Relaxed point defects in SrBi2Se4 (R-3m)

Each is one defect in a periodic cell, named by the atoms that it adds and removes. Nearby atoms may have rearranged, and its site needn't be the most stable one. Unless it was free, the lattice is the bulk crystal's, which may come from another functional.

One Se vacancy (Bi14Se27Sr7, charge +2), relaxed in r2SCAN+rVV10:
48
Lattice="-10.5631 3.6592 0 -2.1126 10.9775 0 0 -4.8789 -13.3602" pbc="T T T"
Se -8.437 0.021 -11.482
Se -4.229 0.003 -11.45
Se -2.101 3.639 -11.479
Se -4.252 7.32 -11.475
Se -10.553 3.583 -11.424
Se -6.289 3.707 -11.429
Se -8.526 7.359 -11.425
Bi -10.57 1.484 -9.652
Bi -4.431 4.755 -9.682
Bi -10.35 8.425 -9.669
Bi -6.375 1.105 -9.545
Bi -2.197 1.317 -9.541
Bi -6.223 8.571 -9.535
Bi -8.44 4.897 -9.404
Se -4.287 2.453 -8.058
Se -2.071 -1.141 -8.043
Se -8.47 2.467 -8.03
Se -10.54 6.138 -8.03
Se -6.311 6.094 -8.033
Se -8.413 9.716 -8.05
Se -4.237 -0.015 -5.311
Se -10.574 3.645 -5.301
Se -6.353 3.63 -5.306
Se -2.115 3.663 -5.332
Se -8.443 7.3 -5.301
Se -4.203 7.297 -5.333
Se -10.604 10.938 -5.332
Bi -6.356 1.211 -3.82
Bi -2.116 1.213 -3.821
Bi -8.454 4.875 -3.808
Bi -4.223 4.871 -3.822
Bi -10.567 8.518 -3.812
Bi -6.319 8.529 -3.817
Bi -2.107 8.525 -3.811
Se -4.254 2.441 -1.879
Se -6.315 6.114 -1.872
Se -2.106 6.068 -1.866
Se -8.444 2.434 -1.847
Se -10.559 6.093 -1.85
Se -8.439 9.749 -1.842
Se -4.225 9.768 -1.847
Sr -8.429 7.299 -0.059
Sr -10.578 10.968 -0.062
Sr -6.335 11.002 -0.052
Sr -2.143 3.632 -0.038
Sr -10.558 3.661 -0.001
Sr -6.34 3.698 -0.038
Sr -4.195 7.305 -0.037

One Se vacancy (Bi14Se27Sr7, charge -2), loosely relaxed in r2SCAN+rVV10:
48
Lattice="-10.5631 3.6592 0 -2.1126 10.9775 0 0 -4.8789 -13.3602" pbc="T T T"
Sr -2.118 -1.24 -13.357
Sr -2.145 6.036 -13.358
Sr -6.353 -1.286 -13.273
Sr -8.515 2.349 -13.275
Sr -6.329 6.047 -13.303
Se -2.198 3.572 -11.661
Se -4.231 -0.012 -11.585
Se -6.379 3.557 -11.625
Se -10.591 3.76 -11.645
Se -4.172 7.329 -11.577
Se -8.409 7.285 -11.528
Se -8.544 -0.224 -11.303
Bi -3.926 4.898 -9.713
Bi -1.922 1.237 -9.55
Bi -8.381 4.992 -9.584
Bi -6.161 1.219 -9.519
Bi -6.349 8.572 -9.548
Bi -10.425 1.369 -9.412
Bi -11.545 9.48 -8.876
Se -4.059 2.531 -8.108
Se -10.479 5.999 -8.079
Se -6.265 6.154 -8.107
Se -2.095 -1.192 -8.01
Se -8.257 2.516 -8.024
Se -8.261 9.871 -8.048
Se -4.231 -0.042 -5.315
Se -10.596 3.59 -5.33
Se -6.329 3.593 -5.317
Se -2.122 3.671 -5.348
Se -4.228 7.242 -5.331
Se -8.482 7.282 -5.343
Se -10.597 10.908 -5.346
Bi -6.344 1.186 -3.802
Bi -2.12 1.157 -3.821
Bi -8.468 4.843 -3.821
Bi -4.218 4.828 -3.8
Bi -10.575 8.509 -3.802
Bi -6.395 8.496 -3.826
Bi -2.142 8.493 -3.832
Se -8.44 2.45 -1.901
Se -4.25 2.389 -1.884
Se -10.554 6.041 -1.889
Se -6.418 6.023 -1.881
Se -2.095 6.067 -1.9
Se -8.437 9.685 -1.886
Se -4.236 9.752 -1.94
Sr -4.283 7.263 -0.069
Sr -10.538 11.023 -0.001

One Se vacancy (Bi14Se27Sr7, charge +1, atomic moments summing to 0.6 μB), relaxed in r2SCAN+rVV10:
48
Lattice="-10.5631 3.6592 0 -2.1126 10.9775 0 0 -4.8789 -13.3602" pbc="T T T"
Se -8.451 0.019 -11.508
Se -4.228 0.007 -11.483
Se -2.105 3.639 -11.507
Se -4.239 7.314 -11.501
Se -10.56 3.568 -11.431
Se -6.271 3.707 -11.441
Se -8.535 7.353 -11.437
Bi -6.354 1.173 -9.555
Bi -10.557 1.315 -9.606
Bi -4.258 4.845 -9.629
Bi -10.532 8.537 -9.595
Bi -6.29 8.555 -9.555
Bi -2.154 1.272 -9.55
Bi -8.442 4.912 -9.486
Se -2.081 -1.185 -8.074
Se -8.473 2.458 -8.064
Se -4.251 2.465 -8.074
Se -10.55 6.148 -8.06
Se -6.298 6.102 -8.069
Se -8.445 9.744 -8.072
Se -4.232 -0.018 -5.307
Se -10.572 3.643 -5.293
Se -6.35 3.633 -5.304
Se -2.12 3.663 -5.323
Se -8.449 7.295 -5.298
Se -4.203 7.293 -5.321
Se -10.599 10.944 -5.32
Bi -6.351 1.212 -3.813
Bi -2.116 1.213 -3.81
Bi -8.45 4.873 -3.797
Bi -4.221 4.868 -3.809
Bi -10.567 8.521 -3.804
Bi -6.323 8.526 -3.81
Bi -2.109 8.525 -3.8
Se -4.244 2.438 -1.872
Se -10.551 6.098 -1.851
Se -6.325 6.105 -1.867
Se -2.106 6.075 -1.862
Se -8.439 9.749 -1.852
Se -4.236 9.771 -1.853
Se -8.439 2.421 -1.848
Sr -2.131 3.637 -0.022
Sr -10.559 3.657 -0.012
Sr -6.34 3.679 -0.018
Sr -8.421 7.314 -0.023
Sr -4.209 7.312 -0.027
Sr -10.569 10.951 -0.026
Sr -6.35 11.002 -0.014

One Se vacancy (Bi14Se27Sr7, charge -1, atomic moments summing to 0.7 μB), loosely relaxed in r2SCAN+rVV10:
48
Lattice="-10.5631 3.6592 0 -2.1126 10.9775 0 0 -4.8789 -13.3602" pbc="T T T"
Sr -8.499 2.434 -13.352
Sr -6.338 -1.229 -13.332
Sr -2.114 -1.221 -13.329
Sr -4.249 2.441 -13.339
Sr -10.554 6.109 -13.336
Sr -6.346 6.083 -13.323
Se -8.498 -0.013 -11.532
Se -4.231 0.004 -11.525
Se -6.404 3.619 -11.545
Se -10.582 3.679 -11.507
Se -2.122 3.655 -11.525
Se -8.453 7.329 -11.504
Se -4.211 7.312 -11.531
Bi -2.048 1.212 -9.574
Bi -6.307 1.278 -9.573
Bi -8.445 4.914 -9.628
Bi -6.313 8.529 -9.572
Bi -10.437 0.949 -9.465
Bi -4.075 4.955 -9.477
Bi -10.718 8.786 -9.501
Se -2.036 -1.268 -8.106
Se -8.439 2.458 -8.102
Se -4.195 2.483 -8.084
Se -6.307 6.117 -8.091
Se -10.563 6.188 -8.114
Se -8.451 9.798 -8.105
Se -4.237 -0.024 -5.311
Se -10.576 3.638 -5.301
Se -6.349 3.639 -5.3
Se -2.133 3.666 -5.312
Se -8.469 7.3 -5.301
Se -4.205 7.28 -5.306
Se -10.592 10.951 -5.309
Bi -6.338 1.212 -3.797
Bi -2.116 1.213 -3.805
Bi -8.453 4.869 -3.795
Bi -4.225 4.869 -3.775
Bi -10.572 8.531 -3.791
Bi -6.337 8.524 -3.803
Bi -2.112 8.524 -3.788
Se -8.441 2.443 -1.858
Se -4.229 2.427 -1.854
Se -10.583 6.082 -1.87
Se -6.357 6.093 -1.853
Se -2.115 6.099 -1.851
Se -8.446 9.745 -1.876
Se -4.245 9.753 -1.879
Sr -2.14 10.954 -0.012

One Bi vacancy (Bi13Se28Sr7, charge -3), relaxed in r2SCAN+rVV10:
48
Lattice="-10.5631 3.6592 0 -2.1126 10.9775 0 0 -4.8789 -13.3602" pbc="T T T"
Sr -0.001 -4.861 -13.33
Sr -6.347 -1.231 -13.336
Sr -2.129 -1.171 -13.264
Sr -8.441 2.436 -13.338
Sr -4.179 2.429 -13.271
Sr -10.601 6.066 -13.265
Sr -6.335 6.093 -13.347
Se -8.446 0.002 -11.603
Se -4.29 -0.008 -11.554
Se -10.521 3.619 -11.551
Se -6.319 3.668 -11.57
Se -8.453 7.291 -11.572
Se -4.25 7.339 -11.566
Se -2.104 3.72 -11.545
Bi -10.631 1.269 -9.568
Bi -6.259 1.268 -9.573
Bi -10.563 8.464 -9.571
Bi -4.224 4.76 -9.533
Bi -8.563 4.947 -9.534
Bi -6.225 8.606 -9.531
Se -2.071 -1.29 -8.083
Se -8.501 2.475 -8.094
Se -4.321 2.485 -8.063
Se -2.084 6.049 -8.093
Se -6.333 6.124 -8.112
Se -10.485 6.19 -8.061
Se -8.403 9.825 -8.091
Se -4.229 -0.014 -5.301
Se -10.572 3.643 -5.29
Se -2.12 3.626 -5.302
Se -6.369 3.656 -5.286
Se -8.45 7.3 -5.29
Se -4.238 7.275 -5.288
Se -10.573 10.966 -5.298
Bi -6.338 1.215 -3.788
Bi -2.118 1.214 -3.781
Bi -8.453 4.869 -3.772
Bi -4.232 4.875 -3.782
Bi -10.567 8.515 -3.792
Bi -6.341 8.531 -3.782
Bi -2.116 8.526 -3.787
Se -8.457 2.41 -1.876
Se -4.208 2.43 -1.865
Se -10.595 6.13 -1.871
Se -6.3 6.107 -1.875
Se -2.105 6.095 -1.875
Se -4.215 9.742 -1.866
Se -8.456 9.768 -1.875

One interstitial Se atom (Bi14Se29Sr7, charge -2), loosely relaxed in r2SCAN+rVV10:
50
Lattice="-10.5631 3.6592 0 -2.1126 10.9775 0 0 -4.8789 -13.3602" pbc="T T T"
Sr -2.156 -1.204 -13.311
Sr -8.413 2.447 -13.329
Sr -4.231 2.46 -13.321
Sr -2.104 6.05 -13.282
Se -4.406 -0.033 -11.662
Se -6.309 3.866 -11.659
Se -1.976 3.516 -11.632
Se -8.459 7.34 -11.641
Se -8.483 0.017 -11.532
Se -10.548 3.586 -11.535
Se -4.186 7.354 -11.518
Bi -2.294 1.02 -9.691
Bi -6.404 1.488 -9.724
Bi -3.969 4.81 -9.697
Bi -10.569 1.22 -9.58
Bi -8.469 5.062 -9.448
Bi -6.481 8.439 -9.421
Bi -10.395 8.496 -9.439
Se -6.34 -0.635 -8.167
Se -4.207 2.453 -8.176
Se -11.016 5.813 -8.165
Se -5.883 5.811 -8.177
Se -8.465 2.553 -8.094
Se -2.009 6.098 -8.064
Se -2.164 -1.303 -8.033
Se -8.444 7.353 -7.874
Se -4.22 -0.022 -5.277
Se -10.548 3.645 -5.269
Se -6.379 3.638 -5.273
Se -2.091 3.663 -5.275
Se -4.25 7.314 -5.293
Se -10.57 10.915 -5.259
Se -8.472 7.277 -4.901
Bi -6.333 1.201 -3.807
Bi -2.1 1.223 -3.792
Bi -4.228 4.878 -3.813
Bi -2.12 8.521 -3.798
Bi -6.277 8.552 -3.676
Bi -8.459 4.794 -3.645
Bi -10.622 8.551 -3.637
Se -8.491 2.339 -1.853
Se -4.222 2.49 -1.914
Se -6.304 6.1 -1.853
Se -8.391 9.765 -1.851
Se -4.178 9.788 -1.858
Se -10.591 6.066 -1.793
Se -2.165 6.105 -1.844
Sr -6.42 3.642 -0.048
Sr -10.509 10.879 -0.006
Sr -6.297 11.092 -0.03

One interstitial Sr atom (Bi14Se28Sr8, charge +2), relaxed in r2SCAN+rVV10:
50
Lattice="-10.5631 3.6592 0 -2.1126 10.9775 0 0 -4.8789 -13.3602" pbc="T T T"
Sr -8.466 2.429 -13.316
Se -4.215 0.032 -11.565
Se -4.194 7.322 -11.564
Se -8.435 -0.011 -11.499
Se -10.595 3.648 -11.506
Se -6.339 3.679 -11.522
Se -2.11 3.677 -11.53
Se -8.492 7.3 -11.55
Bi -6.335 8.545 -10.034
Bi -10.476 1.171 -9.613
Bi -6.331 1.342 -9.623
Bi -2.103 1.301 -9.597
Bi -8.544 4.831 -9.626
Bi -4.164 4.848 -9.607
Bi -10.622 8.519 -9.586
Se -2.049 -1.178 -8.267
Se -6.344 6.057 -8.294
Se -8.48 9.821 -8.281
Se -8.436 2.457 -8.074
Se -4.211 2.476 -8.06
Se -10.564 6.112 -8.056
Se -2.106 6.108 -8.054
Sr -6.337 8.54 -6.684
Se -6.35 3.627 -5.306
Se -2.125 3.647 -5.292
Se -10.56 3.651 -5.309
Se -10.568 10.973 -5.311
Se -4.215 0.045 -5.071
Se -8.512 7.281 -5.101
Se -4.195 7.26 -5.084
Bi -6.397 1.255 -3.759
Bi -8.458 4.804 -3.769
Bi -10.648 8.59 -3.754
Bi -2.053 8.562 -3.782
Bi -2.016 1.274 -3.74
Bi -4.23 4.76 -3.742
Bi -6.339 8.536 -3.332
Se -10.529 6.114 -1.86
Se -2.125 6.115 -1.868
Se -8.452 2.427 -1.837
Se -4.223 2.423 -1.844
Se -6.345 6.069 -1.801
Se -8.481 9.759 -1.802
Se -4.182 9.781 -1.816
Sr -2.094 3.673 -0.052
Sr -6.344 3.649 -0.002
Sr -10.525 3.685 -0.004
Sr -4.217 7.332 -0.004
Sr -10.599 10.957 -0.001
Sr -6.337 10.98 -0.003

One interstitial Bi atom (Bi15Se28Sr7, charge +5), relaxed in r2SCAN+rVV10:
50
Lattice="-10.5631 3.6592 0 -2.1126 10.9775 0 0 -4.8789 -13.3602" pbc="T T T"
Se -8.428 7.288 -11.669
Se -4.174 7.311 -11.708
Se -4.212 -0.021 -11.638
Se -10.616 3.647 -11.582
Se -6.315 3.616 -11.573
Se -8.455 -0.008 -11.536
Se -2.065 3.723 -11.544
Bi -6.136 8.415 -10.229
Bi -8.597 4.939 -9.752
Bi -10.418 1.197 -9.697
Bi -2.161 1.256 -9.704
Bi -4.185 4.806 -9.661
Bi -6.392 1.448 -9.627
Bi -10.717 8.524 -9.563
Se -2.102 -1.229 -8.34
Se -6.345 6.109 -8.346
Se -8.47 2.566 -8.16
Se -4.226 2.492 -8.114
Se -10.622 6.09 -8.139
Se -2.178 6.096 -8.13
Se -9.047 10.163 -7.641
Bi -6.513 8.665 -6.901
Se -10.314 10.82 -5.711
Se -6.293 3.563 -5.465
Se -10.543 3.693 -5.473
Se -2.087 3.661 -5.451
Se -8.388 7.272 -5.256
Se -4.406 7.365 -5.349
Se -4.136 -0.078 -5.205
Bi -2.292 8.683 -3.968
Bi -6.29 1.204 -3.916
Bi -1.933 1.345 -3.914
Bi -8.345 4.688 -3.901
Bi -4.222 4.76 -3.893
Bi -10.594 8.519 -3.882
Bi -6.394 8.44 -3.461
Se -8.457 2.377 -2.089
Se -4.234 2.432 -2.054
Se -10.511 6.122 -2.051
Se -2.097 6.134 -2.088
Se -4.047 9.702 -2.031
Se -6.322 6.021 -1.92
Se -8.486 9.742 -1.931
Sr -2.101 3.71 -0.217
Sr -6.324 10.932 -0.162
Sr -6.357 3.628 -0.091
Sr -10.453 3.674 -0.15
Sr -4.169 7.274 -0.086
Sr -10.587 10.957 -0.109
Sr -8.46 7.298 -0.036

One interstitial Bi atom (Bi15Se28Sr7, charge +3), relaxed in r2SCAN+rVV10:
50
Lattice="-10.5631 3.6592 0 -2.1126 10.9775 0 0 -4.8789 -13.3602" pbc="T T T"
Se -4.215 0.05 -11.691
Se -8.513 7.283 -11.671
Se -4.176 7.313 -11.693
Se -8.446 -0.014 -11.571
Se -10.605 3.656 -11.587
Se -6.331 3.668 -11.599
Se -2.119 3.675 -11.582
Bi -6.334 8.548 -10.18
Bi -10.46 1.129 -9.715
Bi -2.152 1.3 -9.691
Bi -6.309 1.377 -9.727
Bi -8.595 4.827 -9.737
Bi -4.151 4.888 -9.699
Bi -10.605 8.472 -9.675
Se -2.132 -1.233 -8.359
Se -6.362 6.148 -8.392
Se -8.401 9.774 -8.382
Se -8.441 2.452 -8.189
Se -4.218 2.512 -8.154
Se -10.597 6.083 -8.153
Se -2.079 6.093 -8.146
Bi -6.345 8.54 -6.796
Se -6.349 3.59 -5.44
Se -2.125 3.644 -5.409
Se -10.537 3.676 -5.437
Se -10.601 10.983 -5.448
Se -4.205 -0.046 -5.206
Se -8.439 7.327 -5.235
Se -4.277 7.305 -5.209
Bi -6.414 1.211 -3.895
Bi -1.979 1.275 -3.859
Bi -4.253 4.719 -3.87
Bi -8.417 4.796 -3.904
Bi -10.668 8.63 -3.879
Bi -2.069 8.601 -3.919
Bi -6.342 8.529 -3.416
Se -8.443 2.424 -2.01
Se -4.24 2.431 -1.995
Se -10.526 6.104 -2.01
Se -2.121 6.114 -2.024
Se -6.348 6.05 -1.904
Se -8.507 9.762 -1.905
Se -4.168 9.791 -1.923
Sr -2.094 3.671 -0.183
Sr -6.35 3.643 -0.106
Sr -10.511 3.681 -0.123
Sr -8.474 7.307 -0.054
Sr -4.215 7.335 -0.124
Sr -10.618 10.956 -0.115
Sr -6.341 10.977 -0.118

One interstitial Bi atom (Bi15Se28Sr7, charge +2, atomic moments summing to 0.7 μB), relaxed in r2SCAN+rVV10:
50
Lattice="-10.5631 3.6592 0 -2.1126 10.9775 0 0 -4.8789 -13.3602" pbc="T T T"
Se -4.225 0.028 -11.665
Se -4.2 7.311 -11.66
Se -8.446 -0.012 -11.608
Se -10.597 3.642 -11.607
Se -6.351 3.678 -11.62
Se -2.118 3.67 -11.615
Se -8.491 7.301 -11.648
Bi -6.338 8.547 -10.061
Bi -10.463 1.145 -9.717
Bi -2.128 1.306 -9.7
Bi -6.331 1.354 -9.73
Bi -8.568 4.829 -9.731
Bi -4.167 4.861 -9.708
Bi -10.615 8.503 -9.69
Se -6.354 6.052 -8.352
Se -2.071 -1.195 -8.337
Se -8.484 9.828 -8.347
Se -8.441 2.449 -8.19
Se -4.213 2.479 -8.165
Se -10.586 6.109 -8.163
Se -2.107 6.093 -8.163
Bi -6.342 8.539 -6.797
Se -10.545 3.65 -5.431
Se -6.354 3.619 -5.431
Se -2.126 3.651 -5.406
Se -10.572 10.982 -5.432
Se -8.497 7.293 -5.258
Se -4.212 0.048 -5.244
Se -4.195 7.248 -5.248
Bi -6.399 1.238 -3.886
Bi -1.999 1.272 -3.864
Bi -4.236 4.745 -3.865
Bi -8.438 4.791 -3.895
Bi -10.666 8.612 -3.877
Bi -2.064 8.573 -3.906
Bi -6.341 8.529 -3.535
Se -8.45 2.428 -1.98
Se -4.217 2.421 -1.974
Se -10.532 6.116 -1.987
Se -2.121 6.112 -1.987
Se -6.342 6.071 -1.93
Se -8.48 9.765 -1.935
Se -4.189 9.775 -1.946
Sr -2.102 3.665 -0.156
Sr -6.34 3.648 -0.117
Sr -10.539 3.683 -0.123
Sr -8.464 7.312 -0.079
Sr -4.228 7.33 -0.116
Sr -10.591 10.954 -0.111
Sr -6.34 10.978 -0.117

Se in place of one Sr atom (Bi14Se29Sr6, charge +2), relaxed in r2SCAN+rVV10:
49
Lattice="-10.5631 3.6592 0 -2.1126 10.9775 0 0 -4.8789 -13.3602" pbc="T T T"
Se -0.006 -4.875 -13.356
Se -8.693 -0.125 -11.701
Se -2.108 3.908 -11.686
Se -4.001 7.179 -11.706
Se -4.225 0.005 -11.521
Se -6.348 3.649 -11.496
Se -10.569 3.68 -11.492
Se -8.439 7.31 -11.495
Bi -10.538 1.212 -9.596
Bi -2.092 1.196 -9.59
Bi -6.302 1.266 -9.57
Bi -8.443 4.888 -9.581
Bi -4.227 4.909 -9.59
Bi -10.587 8.528 -9.594
Bi -6.377 8.558 -9.58
Se -2.105 -1.145 -8.101
Se -8.436 2.419 -8.082
Se -4.251 2.445 -8.095
Se -10.571 6.12 -8.086
Se -6.31 6.14 -8.084
Se -2.106 6.115 -8.073
Se -8.399 9.751 -8.095
Se -4.279 0.002 -5.274
Se -10.572 3.636 -5.297
Se -6.37 3.611 -5.285
Se -2.108 3.632 -5.286
Se -8.428 7.309 -5.276
Se -4.245 7.331 -5.289
Se -10.575 10.895 -5.269
Bi -6.31 1.196 -3.784
Bi -2.094 1.22 -3.779
Bi -8.45 4.839 -3.778
Bi -4.234 4.867 -3.791
Bi -6.375 8.489 -3.802
Bi -2.138 8.542 -3.77
Bi -10.583 8.552 -3.782
Se -4.238 2.439 -1.875
Se -6.332 6.102 -1.872
Se -2.111 6.075 -1.877
Se -8.457 9.745 -1.847
Se -8.663 2.563 -1.685
Se -10.57 5.839 -1.678
Se -3.987 9.875 -1.672
Sr -6.347 3.661 -0.002
Sr -2.117 3.652 -0.002
Sr -8.459 7.31 -0.002
Sr -4.22 7.321 -0.008
Sr -10.563 10.983 -0.01
Sr -6.334 10.965 -0.013

Se in place of one Sr atom (Bi14Se29Sr6, charge -2), relaxed in r2SCAN+rVV10:
49
Lattice="-10.5631 3.6592 0 -2.1126 10.9775 0 0 -4.8789 -13.3602" pbc="T T T"
Se -9.556 -0.464 -13.097
Se -4.255 -0.028 -11.547
Se -10.601 3.648 -11.542
Se -6.374 3.614 -11.535
Se -8.502 7.322 -11.526
Se -2.117 3.598 -11.389
Se -4.343 7.306 -11.387
Se -8.296 -0.038 -11.123
Bi -2.106 1.238 -9.653
Bi -10.639 1.215 -9.553
Bi -8.458 4.857 -9.599
Bi -4.236 4.903 -9.61
Bi -6.324 8.513 -9.619
Bi -10.568 8.489 -9.486
Bi -6.207 1.282 -9.423
Se -2.13 -1.281 -8.067
Se -8.455 2.479 -8.076
Se -10.562 5.987 -8.05
Se -6.368 6.082 -8.089
Se -2.164 6.107 -8.055
Se -4.139 2.468 -8
Se -8.47 9.812 -8.013
Se -4.17 -0.112 -5.363
Se -10.635 11.05 -5.407
Se -10.6 3.627 -5.292
Se -2.203 3.622 -5.35
Se -6.38 3.667 -5.301
Se -4.273 7.244 -5.292
Se -8.486 7.256 -5.328
Bi -10.612 8.454 -3.889
Bi -6.459 1.178 -3.846
Bi -2.177 1.165 -3.814
Bi -8.498 4.886 -3.799
Bi -4.266 4.854 -3.778
Bi -2.111 8.504 -3.817
Bi -6.282 8.584 -3.753
Se -8.378 2.274 -2.097
Se -10.647 6.267 -2.121
Se -8.49 9.737 -1.869
Se -4.245 9.766 -1.916
Se -4.297 2.415 -1.834
Se -2.128 6.05 -1.849
Se -6.307 6.111 -1.844
Sr -2.1 3.525 -0.026
Sr -6.551 3.668 -0.044
Sr -8.534 7.206 -0.048
Sr -4.189 7.364 -0.009
Sr -6.341 10.946 -0.023
Sr -10.626 11.025 -0.03

Se in place of one Sr atom (Bi14Se29Sr6, charge -4), loosely relaxed in r2SCAN+rVV10:
49
Lattice="-10.5631 3.6592 0 -2.1126 10.9775 0 0 -4.8789 -13.3602" pbc="T T T"
Sr -4.203 2.501 -13.315
Se -10.593 3.638 -11.561
Se -4.303 -0.004 -11.489
Se -6.406 3.597 -11.508
Se -8.481 7.325 -11.54
Se -4.303 7.333 -11.45
Se -2.075 3.62 -11.425
Se -8.216 0.097 -11.122
Bi -10.584 1.227 -9.609
Bi -2.126 1.331 -9.617
Bi -4.211 4.845 -9.607
Bi -8.452 4.873 -9.625
Bi -6.254 8.505 -9.629
Bi -10.522 8.572 -9.526
Bi -6.38 1.16 -9.39
Se -2.085 -1.279 -8.097
Se -10.532 6.076 -8.072
Se -6.336 6.066 -8.103
Se -2.128 6.119 -8.095
Se -8.533 2.561 -8.046
Se -4.044 2.564 -8.007
Se -8.448 9.713 -7.943
Se -10.725 11.262 -5.536
Se -3.963 -0.218 -5.394
Se -2.192 3.584 -5.321
Se -4.239 7.194 -5.26
Se -6.431 3.748 -5.208
Se -8.492 7.17 -5.18
Se -10.575 3.695 -5.088
Bi -6.393 1.196 -4.114
Bi -10.563 8.555 -4.027
Bi -4.273 4.806 -3.766
Bi -2.134 8.5 -3.761
Bi -2.194 1.157 -3.723
Bi -6.331 8.523 -3.731
Bi -8.723 4.775 -3.176
Se -8.118 2.03 -2.212
Se -10.777 6.622 -2.16
Se -8.448 9.66 -1.865
Se -4.292 9.727 -1.875
Se -4.345 2.404 -1.796
Se -6.262 6.107 -1.778
Se -2.158 6.115 -1.798
Se -9.634 4.188 -0.502
Sr -2.198 3.595 -0.002
Sr -6.636 3.65 -0.023
Sr -8.602 7.057 -0.035
Sr -6.356 10.922 -0.029
Sr -10.589 10.977 -0.042

Se in place of one Bi atom (Bi13Se29Sr7, charge +1), loosely relaxed in r2SCAN+rVV10:
49
Lattice="-10.5631 3.6592 0 -2.1126 10.9775 0 0 -4.8789 -13.3602" pbc="T T T"
Sr -2.102 -1.215 -13.342
Sr -4.226 2.434 -13.341
Sr -10.573 6.096 -13.331
Se -4.247 -0.01 -11.478
Se -10.538 3.647 -11.465
Se -6.366 3.678 -11.465
Se -2.126 3.688 -11.466
Se -8.437 7.349 -11.463
Se -4.218 7.294 -11.463
Se -8.461 -0.002 -11.43
Bi -6.273 1.131 -9.6
Bi -10.497 1.328 -9.595
Bi -8.395 4.799 -9.611
Bi -4.181 4.982 -9.611
Bi -10.685 8.55 -9.596
Bi -6.446 8.546 -9.615
Se -2.102 1.239 -9.29
Se -2.1 -0.909 -8.103
Se -3.967 2.312 -8.096
Se -8.387 2.443 -8.064
Se -10.791 5.979 -8.09
Se -6.334 6.124 -8.08
Se -2.123 6.171 -8.065
Se -8.485 9.745 -8.066
Se -4.243 -0.033 -5.285
Se -10.562 3.628 -5.287
Se -6.299 3.617 -5.338
Se -2.125 3.65 -5.284
Se -8.509 7.268 -5.332
Se -4.236 7.344 -5.333
Se -10.573 10.955 -5.295
Bi -6.34 1.202 -3.794
Bi -2.114 1.204 -3.79
Bi -8.448 4.856 -3.815
Bi -4.221 4.876 -3.811
Bi -10.575 8.531 -3.787
Bi -6.353 8.52 -3.814
Bi -2.115 8.527 -3.784
Se -8.446 2.422 -1.853
Se -4.209 2.457 -1.865
Se -10.551 6.078 -1.865
Se -6.334 6.096 -1.868
Se -4.25 9.735 -1.867
Se -8.461 9.757 -1.853
Se -2.114 6.092 -1.833
Sr -6.338 3.664 -0.029
Sr -8.447 7.315 -0.025
Sr -6.344 10.985 -0.023
Sr -2.12 10.964 -0.032

Sr in place of one Se atom (Bi14Se27Sr8, charge +2), loosely relaxed in r2SCAN+rVV10:
49
Lattice="-10.5631 3.6592 0 -2.1126 10.9775 0 0 -4.8789 -13.3602" pbc="T T T"
Sr -2.125 -1.207 -13.351
Sr -4.247 2.428 -13.353
Sr -6.326 -1.211 -13.344
Sr -6.347 6.097 -13.346
Se -2.103 3.636 -11.551
Se -8.454 0.02 -11.547
Se -4.229 0.013 -11.488
Se -10.565 3.676 -11.492
Se -6.362 3.661 -11.497
Se -8.469 7.294 -11.482
Se -4.235 7.329 -11.548
Bi -10.554 1.199 -9.707
Bi -4.184 4.899 -9.741
Bi -10.553 8.569 -9.737
Bi -6.338 1.222 -9.554
Bi -2.11 1.244 -9.557
Bi -8.443 4.885 -9.538
Bi -6.312 8.551 -9.547
Se -2.05 -1.242 -8.108
Se -8.51 2.407 -8.107
Se -4.21 2.532 -8.115
Se -6.251 6.093 -8.116
Se -10.56 6.193 -8.104
Se -8.5 9.753 -8.11
Sr -2.125 6.076 -6.971
Se -4.237 -0.015 -5.32
Se -10.566 3.608 -5.3
Se -6.324 3.667 -5.308
Se -8.493 7.312 -5.301
Se -2.137 3.645 -5.213
Se -4.22 7.305 -5.217
Se -10.579 10.95 -5.218
Bi -2.088 1.064 -3.765
Bi -6.238 1.312 -3.773
Bi -8.451 4.873 -3.809
Bi -6.469 8.581 -3.774
Bi -4.279 4.881 -3.685
Bi -10.553 8.48 -3.692
Bi -2.083 8.569 -3.687
Se -8.415 2.446 -1.866
Se -4.241 2.415 -1.875
Se -10.575 6.08 -1.866
Se -6.359 6.109 -1.869
Se -8.416 9.755 -1.893
Se -4.244 9.776 -1.872
Se -2.12 6.095 -1.845
Sr -10.553 3.654 -0.02
Sr -8.462 7.325 -0.012
Sr -10.552 10.97 -0.029

Sr in place of one Se atom (Bi14Se27Sr8, charge +4), loosely relaxed in r2SCAN+rVV10:
49
Lattice="-10.5631 3.6592 0 -2.1126 10.9775 0 0 -4.8789 -13.3602" pbc="T T T"
Sr -10.547 -1.214 -13.343
Se -8.413 0.03 -11.48
Se -2.105 3.619 -11.498
Se -10.537 3.665 -11.47
Se -6.374 3.68 -11.471
Se -8.464 7.306 -11.467
Se -4.261 7.338 -11.485
Se -4.231 0.007 -11.437
Bi -10.571 1.56 -9.756
Bi -4.488 4.714 -9.805
Bi -10.29 8.396 -9.778
Bi -6.383 1.096 -9.548
Bi -2.199 1.337 -9.547
Bi -6.203 8.57 -9.537
Bi -8.434 4.897 -9.378
Se -2.041 -1.173 -8.056
Se -4.264 2.511 -8.073
Se -8.461 9.708 -8.066
Se -8.499 2.441 -8.038
Se -6.258 6.084 -8.049
Se -10.554 6.182 -8.04
Sr -2.132 6.07 -7.013
Se -4.242 -0.014 -5.327
Se -10.565 3.609 -5.309
Se -6.33 3.664 -5.318
Se -2.129 3.661 -5.256
Se -8.485 7.312 -5.314
Se -4.203 7.301 -5.258
Se -10.599 10.93 -5.261
Bi -2.089 1.055 -3.782
Bi -6.244 1.319 -3.787
Bi -8.454 4.878 -3.824
Bi -6.47 8.58 -3.789
Bi -4.279 4.882 -3.716
Bi -10.558 8.467 -3.713
Bi -2.073 8.565 -3.711
Se -4.261 2.419 -1.901
Se -8.43 2.457 -1.863
Se -10.583 6.07 -1.864
Se -6.331 6.119 -1.89
Se -2.115 6.077 -1.857
Se -8.412 9.745 -1.885
Se -4.219 9.785 -1.872
Sr -8.451 7.283 -0.083
Sr -10.57 10.987 -0.09
Sr -6.321 10.99 -0.053
Sr -2.15 3.647 -0.028
Sr -6.329 3.702 -0.027
Sr -4.216 7.295 -0.026
